Relaxed structures from a DFT study of a Si dangling bond (backed by three Si, a centre of the Pb family) near the interface of SiO2 on Si(001) (model 2)

They can include metastable forms and reference structures, such as a clean host or a free molecule. Learned potentials proposed many of the starting structures, and made any amorphous part.

A reaction's end (H7O84Si167, net moment 1 μB), relaxed in r2SCAN:
258
Lattice="12.1738 0 0 0 12.1738 0 0.0833 -0.0539 29.9199" pbc="T T T"
H 12.135 8.195 0.063
Si 9.08 6.944 0.213
Si 6.976 10.719 0.52
Si 0.837 0.085 0.598
Si 4.127 5.241 0.671
O 7.858 7.911 0.687
O 8.646 5.554 0.922
O 2.036 11.252 1.034
Si 10.105 3.011 1.096
O 3.87 6.781 1.084
Si 11.168 7.773 1.096
H 3.5 1.226 1.17
Si 4.889 1.754 1.241
Si 0.038 4.169 1.23
Si 10.834 11.546 1.234
H 1.071 1.334 1.476
Si 7.313 8.834 1.95
O 3.024 9.066 1.925
Si 6.166 0.058 2.207
Si 8.772 4.591 2.245
Si 4.776 3.77 2.381
Si 2.523 10.538 2.428
Si 9.999 1.145 2.465
Si 12.058 6.113 2.482
Si 3.567 7.618 2.455
Si 10.987 9.632 2.499
Si 1.171 2.717 2.632
Si 6.774 4.286 3.543
Si 5.607 7.998 3.534
Si 7.977 0.67 3.616
Si 9.024 9.185 3.643
Si 4.351 11.517 3.596
Si 1.808 6.687 3.738
Si 3.077 3.135 3.837
Si 10.29 5.473 3.841
Si 0.65 10.244 3.826
Si 11.654 1.84 3.943
Si 6.157 6.134 4.925
Si 3.702 1.177 5
Si 7.336 2.481 4.99
Si 4.941 9.737 5.016
Si 8.507 11.009 5.023
Si 9.646 7.358 5.07
Si 0.074 12.114 5.149
Si 10.963 3.678 5.203
Si 2.439 4.925 5.161
Si 1.238 8.457 5.181
Si 1.914 0.582 6.439
Si 5.515 1.841 6.364
Si 4.337 5.547 6.386
Si 7.871 6.715 6.436
Si 11.516 7.906 6.446
Si 3.118 9.118 6.421
Si 6.711 10.383 6.408
Si 10.35 11.552 6.415
Si 9.105 3.056 6.463
Si 0.629 4.286 6.515
Si 4.903 3.677 7.735
Si 6.114 0.028 7.758
Si 9.751 1.206 7.777
Si 1.264 2.414 7.794
Si 8.5 4.89 7.802
Si 12.154 6.109 7.838
Si 3.711 7.326 7.8
Si 7.289 8.556 7.78
Si 10.95 9.744 7.797
Si 2.5 10.94 7.794
Si 7.937 0.596 9.131
Si 11.596 1.789 9.134
Si 3.085 3.053 9.131
Si 1.848 6.735 9.141
Si 9.119 9.137 9.139
Si 0.634 10.348 9.129
Si 4.309 11.59 9.141
Si 6.694 4.264 9.159
Si 10.33 5.477 9.175
Si 5.49 7.959 9.174
Si 3.68 1.22 10.51
Si 7.301 2.4 10.488
Si 10.955 3.611 10.479
Si 2.455 4.889 10.471
Si 6.107 6.119 10.499
Si 9.733 7.332 10.508
Si 1.235 8.551 10.524
Si 4.889 9.788 10.526
Si 8.539 10.959 10.512
Si 0.032 12.146 10.527
Si 9.13 2.97 11.831
Si 0.613 4.26 11.801
Si 4.283 5.497 11.833
Si 1.87 0.578 11.889
Si 5.495 1.804 11.887
Si 7.92 6.741 11.872
Si 11.554 7.951 11.868
Si 3.054 9.2 11.884
Si 6.713 10.389 11.873
Si 10.376 11.514 11.889
Si 8.508 4.832 13.108
Si 12.131 6.079 13.142
Si 9.721 1.146 13.228
Si 1.257 2.451 13.154
Si 4.911 3.67 13.191
Si 3.696 7.346 13.155
Si 7.358 8.61 13.239
Si 10.989 9.73 13.338
Si 6.043 12.143 13.287
Si 2.438 10.956 13.364
Si 1.811 6.742 14.389
Si 11.608 1.803 14.467
Si 3.089 3.047 14.513
Si 6.749 4.273 14.544
Si 10.28 5.431 14.477
Si 5.523 7.965 14.527
Si 7.879 0.529 14.615
Si 9.145 9.169 14.717
Si 0.607 10.354 14.779
Si 4.273 11.507 14.766
Si 2.545 4.986 15.708
Si 10.976 3.606 15.795
Si 6.359 6.207 15.83
Si 7.403 2.451 15.871
Si 9.409 7.115 15.881
Si 12.152 0.147 16.031
Si 3.667 1.289 15.97
Si 1.17 8.353 15.977
Si 4.859 9.572 16.129
Si 8.49 10.985 16.164
O 7.875 6.658 16.448
Si 0.612 4.491 16.971
Si 4.228 6.031 17.047
Si 11.498 7.295 17.123
Si 5.564 1.985 17.207
Si 9.355 2.607 17.201
Si 10.097 0.274 17.255
Si 3.214 8.221 17.305
Si 1.797 0.914 17.353
Si 6.753 9.948 17.545
O 12.129 5.865 17.62
O 5.308 3.324 18.098
H 2.168 11.958 18.241
O 6.019 0.838 18.257
Si 1.454 2.995 18.525
O 11.348 8.129 18.503
O 9.145 3.376 18.662
Si 4.263 4.395 18.715
O 2.995 8.52 18.912
Si 6.017 11.592 19.015
O 2.882 3.604 19.056
O 9.859 10.152 19.207
Si 7.288 8.371 19.34
O 8.838 7.806 19.373
Si 10.461 11.643 19.406
O 6.25 7.114 19.509
Si 10.23 8.627 19.534
O 4.514 11.336 19.587
O 0.467 2.893 19.808
O 12.04 11.66 19.834
O 4.877 4.922 20.115
Si 8.9 3.201 20.257
O 7.043 11.69 20.271
O 7.878 1.977 20.499
Si 2.935 8.314 20.519
H 7.11 9.186 20.564
O 9.632 0.07 20.666
Si 5.379 6.353 20.668
O 2.312 -0.006 20.793
Si 3.652 11.255 20.949
Si 8.099 0.467 21.031
O 10.304 2.865 20.982
O 8.244 4.492 20.991
O 4.067 7.251 21.011
O 1.435 7.892 20.955
O 10.946 8.597 20.969
Si 11.888 2.704 21.217
O 3.249 9.722 21.234
Si 0.734 12.056 21.156
Si 12.175 7.849 21.709
O 0.148 1.252 21.777
O 11.722 6.301 21.777
O 6.312 5.989 21.951
O 0.617 10.89 22.243
O 4.583 11.749 22.166
O 0.137 3.787 22.322
Si 7.34 4.777 22.32
H 7.913 0.357 22.48
O 6.585 3.402 22.763
Si 12.017 5.236 22.945
O 12.226 8.561 23.174
Si 12.174 10.145 23.519
O 8.25 5.207 23.596
Si 4.58 0.001 23.719
O 1.162 5.756 23.699
O 4.947 1.567 23.759
O 10.681 10.732 23.755
O 10.822 5.263 24.017
Si 6.107 2.623 24.104
O 3.101 11.861 24.301
Si 9.429 4.766 24.623
O 5.654 11.372 24.603
O 9.539 3.151 24.747
O 8.152 10.66 24.697
O 7.321 1.823 24.839
O 0.936 10.422 24.814
O 6.315 8.864 24.948
O 3.246 5.209 25.017
O 5.62 6.336 24.963
Si 9.681 11.063 24.985
O 5.49 3.724 25.103
O 9.652 0.501 25.25
Si 1.661 5.401 25.178
Si 6.696 10.388 25.32
Si 2.37 10.918 25.383
Si 8.825 1.887 25.457
Si 4.751 5.085 25.509
O 0.98 3.989 25.628
O 3.307 9.665 25.799
Si 6.046 7.591 25.887
O 9.212 5.455 26.077
O 1.281 6.633 26.16
O 10.2 10.068 26.154
O 2.911 2.433 26.569
O 0.438 1.556 26.745
O 7.377 7.243 26.735
Si 1.378 2.902 26.768
O 2.126 11.723 26.755
O 4.844 7.903 26.925
O 8.76 2.21 27.038
O 6.658 10.555 26.952
O 4.736 5.157 27.126
H 3.625 2.653 27.178
Si 3.707 8.999 27.232
Si 8.284 6.022 27.277
Si 0.858 0.176 27.512
O 11.974 8.466 27.466
Si 11.059 9.824 27.492
Si 1.075 7.427 27.557
O 11.929 11.182 27.657
O 7.315 4.806 27.759
O 2.392 8.324 27.887
O 5.431 2.92 28.096
O 1.139 3.648 28.172
Si 5.781 4.509 28.16
O 4.374 10.086 28.243
O 5.506 0.305 28.268
Si 5.802 10.872 28.325
O 9.259 0.143 28.518
O 9.157 6.593 28.524
Si 8.867 1.716 28.559
O 0.939 6.263 28.697
O 9.966 9.767 28.711
O 1.248 0.572 29.029
Si 5.855 1.678 29.062
O 7.45 1.833 29.326
Si 1.341 4.783 29.29
O 9.886 2.641 29.411
O 5.516 5.133 29.62
Si 9.321 11.042 29.559
O 2.916 4.718 29.726

A reaction's end (H7O84Si167, net moment 1 μB), relaxed in r2SCAN:
258
Lattice="12.1738 0 0 0 12.1738 0 0.0833 -0.0539 29.9199" pbc="T T T"
H 3.146 2.544 0.126
H 12.129 8.19 0.05
Si 9.068 6.963 0.218
Si 7.032 10.739 0.54
Si 4.133 5.333 0.699
O 7.853 7.935 0.704
Si 0.92 0.399 0.826
Si 4.335 2.003 0.87
O 8.616 5.574 0.92
Si 10.044 3.005 1.091
O 4.114 6.902 1.091
Si 11.174 7.759 1.088
O 2.026 11.406 1.137
Si 0.013 4.082 1.18
Si 10.906 11.637 1.273
H 3.778 0.786 1.488
O 3.02 9.119 1.893
Si 7.324 8.852 1.98
Si 8.739 4.594 2.23
Si 6.243 0.015 2.253
Si 1.129 2.337 2.289
Si 4.708 3.757 2.347
Si 12.069 6.055 2.439
Si 3.612 7.689 2.432
Si 9.938 1.152 2.494
Si 11.014 9.651 2.476
Si 2.527 10.577 2.456
Si 6.735 4.237 3.504
Si 5.619 8.032 3.567
Si 9.056 9.194 3.639
Si 4.377 11.538 3.596
Si 7.979 0.644 3.67
Si 2.95 3.017 3.68
Si 1.827 6.673 3.663
Si 10.289 5.46 3.813
Si 0.657 10.227 3.835
Si 11.661 1.82 3.881
Si 6.139 6.104 4.889
Si 3.692 1.183 4.974
Si 7.324 2.473 4.993
Si 2.397 4.851 5.047
Si 9.658 7.346 5.047
Si 4.966 9.762 5.031
Si 8.533 10.985 5.055
Si 0.068 12.112 5.135
Si 10.982 3.662 5.16
Si 1.25 8.421 5.151
Si 4.301 5.479 6.308
Si 1.915 0.569 6.419
Si 5.502 1.835 6.354
Si 9.125 3.036 6.43
Si 7.87 6.69 6.398
Si 11.528 7.885 6.428
Si 3.121 9.104 6.399
Si 6.729 10.374 6.427
Si 10.371 11.539 6.429
Si 0.628 4.278 6.487
Si 4.894 3.663 7.72
Si 3.698 7.277 7.742
Si 6.114 0.023 7.753
Si 9.756 1.198 7.77
Si 1.266 2.404 7.771
Si 8.515 4.872 7.772
Si 12.157 6.091 7.823
Si 7.292 8.522 7.766
Si 10.966 9.719 7.79
Si 2.497 10.923 7.777
Si 7.939 0.59 9.123
Si 11.601 1.782 9.123
Si 3.081 3.039 9.12
Si 6.7 4.251 9.131
Si 1.85 6.718 9.122
Si 5.479 7.915 9.136
Si 9.124 9.114 9.123
Si 0.641 10.331 9.125
Si 4.306 11.572 9.126
Si 10.333 5.463 9.161
Si 3.679 1.203 10.498
Si 7.302 2.393 10.476
Si 10.958 3.601 10.47
Si 2.456 4.876 10.46
Si 6.111 6.099 10.483
Si 9.737 7.316 10.498
Si 1.243 8.533 10.514
Si 4.884 9.755 10.495
Si 8.54 10.941 10.492
Si 0.034 12.134 10.515
Si 9.131 2.962 11.822
Si 0.615 4.251 11.793
Si 4.285 5.482 11.823
Si 6.71 10.365 11.848
Si 1.871 0.565 11.881
Si 5.496 1.79 11.873
Si 7.921 6.729 11.861
Si 11.558 7.938 11.859
Si 3.059 9.184 11.874
Si 10.375 11.501 11.874
Si 1.258 2.44 13.143
Si 8.51 4.823 13.102
Si 12.133 6.069 13.135
Si 3.699 7.333 13.15
Si 9.721 1.132 13.215
Si 4.913 3.655 13.181
Si 7.36 8.598 13.23
Si 10.989 9.719 13.329
Si 6.044 12.123 13.269
Si 2.441 10.942 13.355
Si 1.81 6.736 14.385
Si 11.608 1.791 14.454
Si 3.091 3.035 14.503
Si 6.749 4.262 14.537
Si 10.282 5.427 14.472
Si 5.525 7.956 14.522
Si 7.88 0.513 14.604
Si 9.146 9.162 14.714
Si 0.607 10.343 14.772
Si 4.277 11.495 14.757
Si 2.55 4.977 15.694
Si 10.978 3.596 15.78
Si 6.36 6.197 15.824
Si 7.404 2.436 15.861
Si 9.41 7.109 15.881
Si 12.155 0.14 16.023
Si 3.672 1.278 15.963
Si 1.162 8.344 15.98
Si 4.861 9.563 16.13
Si 8.494 10.981 16.167
O 7.876 6.648 16.444
Si 0.618 4.476 16.951
Si 4.227 6.025 17.038
Si 11.493 7.28 17.141
Si 5.566 1.978 17.205
Si 9.357 2.603 17.19
Si 10.107 0.275 17.257
Si 1.802 0.9 17.347
Si 3.208 8.212 17.302
O 12.133 5.845 17.606
Si 6.751 9.951 17.553
O 5.315 3.324 18.085
H 2.17 11.944 18.238
O 6.01 0.837 18.266
Si 1.46 2.986 18.509
O 11.34 8.069 18.546
O 9.14 3.381 18.646
Si 4.266 4.391 18.705
O 2.975 8.502 18.909
O 2.888 3.594 19.043
Si 6.015 11.595 19.031
O 9.899 10.156 19.17
O 8.833 7.836 19.43
Si 7.279 8.383 19.36
Si 10.484 11.647 19.413
O 6.247 7.117 19.506
Si 10.239 8.638 19.559
O 4.524 11.347 19.631
O 0.464 2.902 19.786
O 12.055 11.664 19.871
O 4.875 4.922 20.105
Si 8.899 3.207 20.243
O 7.053 11.691 20.278
O 7.888 1.974 20.486
Si 2.919 8.307 20.518
H 7.062 9.196 20.579
O 9.639 0.057 20.67
Si 5.373 6.354 20.661
O 2.323 0.013 20.814
Si 8.111 0.469 21.032
O 10.305 2.873 20.964
O 8.241 4.496 20.979
O 4.059 7.248 21.006
O 1.424 7.888 20.975
O 10.962 8.669 20.994
Si 3.646 11.25 20.981
Si 11.89 2.735 21.199
O 3.223 9.718 21.225
Si 0.746 12.087 21.188
Si 12.172 7.899 21.746
O 0.161 1.296 21.782
O 11.67 6.367 21.818
O 6.308 5.992 21.944
O 4.549 11.69 22.239
O 0.129 3.842 22.282
Si 7.332 4.777 22.307
O 0.643 10.959 22.314
H 7.926 0.37 22.482
O 6.569 3.401 22.729
Si 11.991 5.269 22.947
O 0.081 8.62 23.207
O 8.236 5.196 23.591
Si 12.194 10.201 23.58
O 4.933 1.565 23.734
O 1.136 5.784 23.703
Si 4.57 -0.002 23.775
O 10.689 10.765 23.8
O 10.805 5.25 24.026
Si 6.083 2.63 24.072
O 3.111 11.898 24.42
Si 9.407 4.782 24.639
O 8.17 10.64 24.741
O 5.674 11.403 24.657
O 7.295 1.837 24.811
O 9.511 3.173 24.817
O 6.282 8.873 24.934
O 0.929 10.489 24.897
O 3.229 5.25 25.002
O 5.623 6.334 24.966
Si 9.685 11.099 25.027
O 5.459 3.734 25.058
Si 1.646 5.441 25.181
O 9.62 0.535 25.273
Si 6.701 10.379 25.341
Si 8.771 1.904 25.484
Si 4.731 5.091 25.492
Si 2.355 10.977 25.506
O 0.965 4.034 25.656
Si 6.027 7.602 25.88
O 3.272 9.706 25.91
O 9.194 5.506 26.075
O 1.282 6.691 26.147
O 10.242 10.168 26.224
O 2.94 2.432 26.397
O 7.361 7.285 26.735
Si 1.444 2.934 26.753
O 0.465 1.62 26.85
O 4.815 7.883 26.913
O 2.122 11.775 26.89
H 3.679 2.569 26.999
O 6.672 10.488 26.978
O 8.626 2.191 27.068
O 4.712 5.119 27.111
Si 8.266 6.063 27.279
Si 3.702 8.977 27.299
O 12.006 8.544 27.468
Si 1.055 7.451 27.56
Si 11.098 9.899 27.555
Si 0.874 0.261 27.67
O 7.3 4.845 27.756
O 11.95 11.259 27.805
O 5.522 2.873 28.008
O 2.401 8.278 27.96
Si 5.776 4.475 28.129
O 5.514 0.251 28.232
O 1.417 3.696 28.165
O 4.416 10.019 28.329
Si 5.834 10.827 28.352
O 9.253 0.145 28.523
O 9.138 6.628 28.527
Si 8.797 1.697 28.583
O 0.794 6.26 28.644
O 10.003 9.789 28.769
Si 5.827 1.63 29.025
O 1.241 0.733 29.176
Si 1.309 4.838 29.285
O 7.4 1.748 29.407
O 9.807 2.651 29.407
O 5.462 5.045 29.597
Si 9.387 11.084 29.603
O 2.81 5.034 29.867

A reaction's end (H7O84Si167, net moment 1 μB), relaxed in r2SCAN:
258
Lattice="12.1738 0 0 0 12.1738 0 0.0833 -0.0539 29.9199" pbc="T T T"
H 12.15 8.201 0.064
Si 9.087 6.964 0.2
Si 7.039 10.753 0.552
Si 4.118 5.26 0.662
O 7.866 7.92 0.697
Si 0.919 0.39 0.845
O 8.653 5.561 0.886
Si 10.065 2.999 1.087
O 3.913 6.815 1.065
Si 11.185 7.756 1.088
O 2.094 11.458 1.136
Si 0.035 4.081 1.196
Si 5.004 1.776 1.272
Si 10.911 11.617 1.296
O 3.007 9.112 1.88
Si 7.329 8.847 1.958
Si 6.173 0.052 2.24
Si 8.747 4.598 2.213
Si 1.152 2.332 2.289
Si 4.736 3.768 2.373
Si 12.075 6.057 2.445
Si 3.562 7.662 2.416
Si 2.539 10.579 2.448
Si 9.929 1.147 2.489
Si 11.007 9.633 2.49
Si 6.75 4.288 3.528
Si 5.601 8.011 3.522
Si 9.042 9.184 3.641
Si 4.368 11.503 3.627
Si 7.954 0.656 3.663
Si 2.969 3 3.681
Si 1.812 6.677 3.694
Si 10.288 5.46 3.808
Si 0.66 10.228 3.825
Si 11.663 1.815 3.873
Si 6.144 6.131 4.905
Si 3.692 1.167 4.984
Si 7.321 2.489 4.989
Si 2.403 4.841 5.05
Si 4.953 9.72 5.031
Si 8.515 10.991 5.04
Si 9.654 7.343 5.05
Si 0.065 12.109 5.13
Si 10.984 3.66 5.153
Si 1.242 8.431 5.164
Si 4.303 5.481 6.312
Si 1.908 0.566 6.424
Si 5.503 1.837 6.355
Si 9.126 3.039 6.427
Si 7.871 6.703 6.413
Si 11.519 7.89 6.432
Si 3.117 9.094 6.411
Si 6.72 10.363 6.418
Si 10.359 11.541 6.416
Si 0.628 4.275 6.485
Si 6.111 0.018 7.746
Si 4.894 3.663 7.722
Si 9.753 1.198 7.766
Si 1.262 2.403 7.774
Si 8.514 4.874 7.773
Si 12.156 6.092 7.821
Si 3.693 7.271 7.753
Si 7.295 8.531 7.777
Si 10.957 9.727 7.789
Si 2.496 10.921 7.781
Si 7.936 0.588 9.118
Si 11.597 1.783 9.124
Si 3.079 3.041 9.121
Si 6.7 4.252 9.133
Si 1.845 6.716 9.128
Si 5.478 7.918 9.139
Si 9.124 9.122 9.132
Si 0.636 10.333 9.123
Si 4.306 11.575 9.127
Si 10.333 5.465 9.161
Si 3.679 1.206 10.499
Si 7.302 2.392 10.474
Si 10.957 3.603 10.471
Si 2.454 4.876 10.464
Si 6.111 6.101 10.485
Si 9.739 7.319 10.498
Si 1.239 8.536 10.515
Si 4.884 9.759 10.498
Si 8.54 10.948 10.497
Si 0.033 12.136 10.517
Si 9.13 2.964 11.822
Si 0.613 4.252 11.797
Si 4.285 5.485 11.825
Si 1.871 0.568 11.882
Si 5.496 1.793 11.874
Si 7.923 6.733 11.861
Si 11.557 7.941 11.862
Si 3.057 9.188 11.874
Si 6.71 10.37 11.85
Si 10.375 11.506 11.878
Si 1.259 2.442 13.147
Si 8.511 4.827 13.102
Si 12.134 6.072 13.138
Si 3.698 7.338 13.15
Si 9.722 1.137 13.218
Si 4.914 3.659 13.182
Si 7.362 8.602 13.23
Si 10.989 9.723 13.332
Si 6.045 12.128 13.271
Si 2.441 10.946 13.357
Si 1.81 6.741 14.387
Si 11.608 1.796 14.458
Si 3.092 3.039 14.506
Si 6.75 4.269 14.537
Si 10.282 5.431 14.474
Si 5.528 7.96 14.521
Si 7.88 0.52 14.607
Si 9.146 9.167 14.717
Si 0.608 10.348 14.775
Si 4.278 11.501 14.757
Si 2.553 4.982 15.696
Si 10.979 3.602 15.783
Si 6.362 6.203 15.825
Si 7.407 2.446 15.861
Si 9.412 7.114 15.883
Si 12.157 0.145 16.026
Si 3.676 1.283 15.967
Si 1.164 8.349 15.983
Si 4.867 9.569 16.126
Si 8.496 10.987 16.169
O 7.877 6.653 16.447
Si 0.62 4.482 16.953
Si 4.229 6.031 17.039
Si 11.494 7.286 17.145
Si 5.572 1.987 17.206
Si 9.359 2.609 17.194
Si 10.108 0.282 17.26
Si 1.804 0.906 17.349
Si 3.216 8.222 17.298
O 12.136 5.851 17.609
Si 6.754 9.957 17.556
O 5.316 3.329 18.091
H 2.17 11.95 18.241
O 6.031 0.846 18.261
Si 1.462 2.993 18.51
O 11.341 8.073 18.553
O 9.142 3.384 18.652
Si 4.266 4.398 18.707
O 3.001 8.528 18.904
O 2.888 3.602 19.046
Si 6.023 11.607 19.03
O 9.905 10.165 19.174
O 8.837 7.848 19.445
Si 7.282 8.39 19.364
Si 10.488 11.657 19.416
O 6.256 7.118 19.505
Si 10.245 8.648 19.567
O 4.528 11.378 19.629
O 0.463 2.908 19.785
O 12.057 11.675 19.878
O 4.873 4.933 20.108
Si 8.902 3.216 20.25
O 7.059 11.699 20.28
O 7.893 1.983 20.498
Si 2.939 8.33 20.512
H 7.054 9.203 20.582
O 9.644 0.066 20.675
Si 5.378 6.362 20.662
O 2.323 0.03 20.816
Si 8.115 0.476 21.038
O 10.309 2.892 20.974
O 8.24 4.505 20.98
O 4.07 7.267 21.004
O 1.44 7.918 20.958
O 10.974 8.686 21
Si 3.651 11.275 20.978
Si 11.895 2.751 21.203
O 3.242 9.74 21.225
Si 0.747 12.103 21.193
Si 12.195 7.918 21.738
O 0.162 1.311 21.788
O 11.705 6.381 21.799
O 6.309 6.001 21.946
O 4.548 11.723 22.237
O 0.146 3.859 22.28
Si 7.334 4.786 22.31
O 0.648 10.98 22.326
H 7.928 0.37 22.487
O 6.576 3.41 22.739
Si 12.012 5.29 22.938
O 0.116 8.629 23.203
O 8.236 5.21 23.594
Si 12.204 10.205 23.582
O 1.153 5.806 23.706
Si 4.584 0.017 23.775
O 4.95 1.581 23.762
O 10.687 10.733 23.803
O 10.807 5.287 23.996
Si 6.106 2.646 24.091
O 3.124 11.932 24.435
Si 9.423 4.793 24.622
O 5.678 11.408 24.651
O 7.325 1.851 24.819
O 9.545 3.18 24.772
O 8.164 10.635 24.765
O 0.934 10.512 24.903
O 5.539 6.354 24.969
O 6.261 8.883 24.961
Si 9.686 11.081 25.029
O 5.492 3.748 25.082
O 3.194 5.16 25.074
O 9.643 0.524 25.238
Si 1.618 5.423 25.191
Si 6.691 10.387 25.362
Si 8.818 1.908 25.454
Si 4.715 5.072 25.533
Si 2.351 11.014 25.512
O 0.841 4.046 25.61
Si 5.995 7.599 25.89
O 3.265 9.759 25.95
O 9.212 5.505 26.064
O 1.284 6.665 26.176
O 10.236 10.143 26.227
O 2.777 2.486 26.272
H 3.102 1.619 26.531
Si 1.273 2.915 26.691
O 7.344 7.26 26.713
O 0.323 1.58 26.852
O 4.805 7.911 26.943
O 2.116 11.89 26.863
O 8.735 2.197 27.04
O 6.643 10.534 26.994
O 4.759 5.139 27.145
Si 8.283 6.067 27.268
Si 3.696 9.005 27.329
O 11.973 8.47 27.479
Si 1.065 7.429 27.586
Si 11.084 9.835 27.556
Si 0.805 0.243 27.67
O 7.347 4.848 27.781
O 11.996 11.155 27.787
O 2.382 8.309 27.966
O 5.593 2.902 28.098
O 1.217 3.68 28.101
Si 5.82 4.498 28.167
O 5.464 0.284 28.289
O 4.401 10.045 28.364
Si 5.817 10.863 28.382
O 9.381 0.127 28.487
Si 8.898 1.674 28.544
O 9.159 6.659 28.503
O 0.881 6.253 28.701
H 3.315 2.408 28.75
O 10 9.758 28.779
Si 5.896 1.649 29.07
H 3.138 1.789 29.116
O 1.144 0.71 29.179
O 7.498 1.657 29.34
Si 1.317 4.773 29.267
O 9.872 2.643 29.396
O 5.509 5.114 29.623
Si 9.413 11.08 29.596
O 2.876 4.779 29.755
